Relaxed crystal structures

Ir3Ge7 (Im-3m), no spin, relaxed in r2SCAN:
{"group": "Im-3m", "cell": {"a": 8.704}, "sites": [["Ir", "12e", 0.3398, 0, 0], ["Ge", "12d", 0.25, 0, 0.5], ["Ge", "16f", 0.1673, 0.1673, 0.1673]]}

Ni3Ga3Ge4 (I4mm), relaxed in r2SCAN:
{"group": "I4mm", "cell": {"a": 8.349, "c": 8.558}, "sites": [["Ni", "2a", 0, 0, 0.34], ["Ni", "2a", 0, 0, 0.6444], ["Ni", "8d", 0.344, 0, -0.0169], ["Ge", "8d", 0.253, 0, 0.4872], ["Ga", "4b", 0, 0.5, 0.2325], ["Ga", "8c", 0.1622, 0.1622, 0.1506], ["Ge", "8c", 0.1669, 0.1669, 0.8228]]}

Os3Ge4As3 (I4mm), relaxed in r2SCAN:
{"group": "I4mm", "cell": {"a": 8.756, "c": 8.583}, "sites": [["Os", "2a", 0, 0, 0.336], ["Os", "2a", 0, 0, 0.6653], ["Os", "8d", 0.3411, 0, 0.0119], ["Ge", "8d", 0.247, 0, 0.5071], ["As", "4b", 0, 0.5, 0.2629], ["As", "8c", 0.1702, 0.1702, 0.175], ["Ge", "8c", 0.1618, 0.1618, 0.8438]]}

ReIr2Ge5As2 (I4mm), relaxed in r2SCAN:
{"group": "I4mm", "cell": {"a": 8.782, "c": 8.63}, "sites": [["Re", "2a", 0, 0, 0.338], ["Re", "2a", 0, 0, 0.6651], ["Ir", "8d", 0.3382, 0, 0.0145], ["Ge", "8d", 0.2491, 0, 0.5075], ["Ge", "4b", 0, 0.5, 0.2662], ["As", "8c", 0.17, 0.17, 0.182], ["Ge", "8c", 0.161, 0.161, 0.8428]]}

MoGe2 (I4/mmm), no spin, relaxed in r2SCAN:
{"group": "I4/mmm", "cell": {"a": 3.319, "c": 8.192}, "sites": [["Mo", "2a", 0, 0, 0], ["Ge", "4e", 0, 0, 0.3383]]}

Mo2ReGaGe5 (I4mm), relaxed in r2SCAN:
{"group": "I4mm", "cell": {"a": 3.3, "c": 24.517}, "sites": [["Re", "2a", 0, 0, 0], ["Ge", "2a", 0, 0, 0.1101], ["Ge", "2a", 0, 0, 0.2183], ["Mo", "2a", 0, 0, 0.331], ["Ga", "2a", 0, 0, 0.4423], ["Ge", "2a", 0, 0, 0.5502], ["Mo", "2a", 0, 0, 0.6629], ["Ge", "2a", 0, 0, 0.7775], ["Ge", "2a", 0, 0, 0.8864]]}

TcGaGe (I4mm), relaxed in r2SCAN:
{"group": "I4mm", "cell": {"a": 3.241, "c": 8.178}, "sites": [["Tc", "2a", 0, 0, 0], ["Ga", "2a", 0, 0, 0.331], ["Ge", "2a", 0, 0, 0.6554]]}

MoTc2Ga2Ge4 (I4mm), relaxed in r2SCAN:
{"group": "I4mm", "cell": {"a": 3.271, "c": 24.518}, "sites": [["Mo", "2a", 0, 0, 0], ["Ga", "2a", 0, 0, 0.1135], ["Ge", "2a", 0, 0, 0.2215], ["Tc", "2a", 0, 0, 0.3362], ["Ge", "2a", 0, 0, 0.4474], ["Ge", "2a", 0, 0, 0.5566], ["Tc", "2a", 0, 0, 0.6707], ["Ga", "2a", 0, 0, 0.7796], ["Ge", "2a", 0, 0, 0.887]]}

MoTc2Ga2Ge4 (I4/mmm), no spin, relaxed in r2SCAN:
{"group": "I4/mmm", "cell": {"a": 3.272, "c": 24.512}, "sites": [["Mo", "2a", 0, 0, 0], ["Ge", "4e", 0, 0, 0.4459], ["Ge", "4e", 0, 0, 0.1147], ["Tc", "4e", 0, 0, 0.336], ["Ga", "4e", 0, 0, 0.223]]}

Mo2Tc3Ga3Ge7 (I4mm), relaxed in r2SCAN:
{"group": "I4mm", "cell": {"a": 3.277, "c": 40.9}, "sites": [["Mo", "2a", 0, 0, 0], ["Ge", "2a", 0, 0, 0.5328], ["Ge", "2a", 0, 0, 0.0691], ["Tc", "2a", 0, 0, 0.5983], ["Ga", "2a", 0, 0, 0.134], ["Ga", "2a", 0, 0, 0.6664], ["Tc", "2a", 0, 0, 0.2015], ["Ge", "2a", 0, 0, 0.7312], ["Ge", "2a", 0, 0, 0.2675], ["Mo", "2a", 0, 0, 0.7997], ["Ge", "2a", 0, 0, 0.3331], ["Ga", "2a", 0, 0, 0.867], ["Tc", "2a", 0, 0, 0.4019], ["Ge", "2a", 0, 0, 0.9316], ["Ge", "2a", 0, 0, 0.4678]]}

ReGaGe (I4mm), no spin, relaxed in r2SCAN:
{"group": "I4mm", "cell": {"a": 3.262, "c": 24.444}, "sites": [["Re", "2a", 0, 0, 0], ["Ga", "2a", 0, 0, 0.5586], ["Ga", "2a", 0, 0, 0.1125], ["Re", "2a", 0, 0, 0.6729], ["Ge", "2a", 0, 0, 0.2216], ["Ge", "2a", 0, 0, 0.7829], ["Re", "2a", 0, 0, 0.333], ["Ga", "2a", 0, 0, 0.8912], ["Ge", "2a", 0, 0, 0.4492]]}

MoTc2Al2Ge4 (I4mm), relaxed in r2SCAN:
{"group": "I4mm", "cell": {"a": 3.259, "c": 24.48}, "sites": [["Mo", "2a", 0, 0, 0], ["Al", "2a", 0, 0, 0.1137], ["Ge", "2a", 0, 0, 0.2219], ["Tc", "2a", 0, 0, 0.3351], ["Ge", "2a", 0, 0, 0.4475], ["Ge", "2a", 0, 0, 0.5571], ["Tc", "2a", 0, 0, 0.6705], ["Al", "2a", 0, 0, 0.7794], ["Ge", "2a", 0, 0, 0.8867]]}

MoTc2Ga2Ge4 (I4mm), relaxed in PBEsol:
{"group": "I4mm", "cell": {"a": 3.252, "c": 24.521}, "sites": [["Mo", "2a", 0, 0, 0], ["Ga", "2a", 0, 0, 0.1135], ["Ge", "2a", 0, 0, 0.2216], ["Tc", "2a", 0, 0, 0.3361], ["Ge", "2a", 0, 0, 0.4471], ["Ge", "2a", 0, 0, 0.5567], ["Tc", "2a", 0, 0, 0.6704], ["Ga", "2a", 0, 0, 0.7796], ["Ge", "2a", 0, 0, 0.887]]}
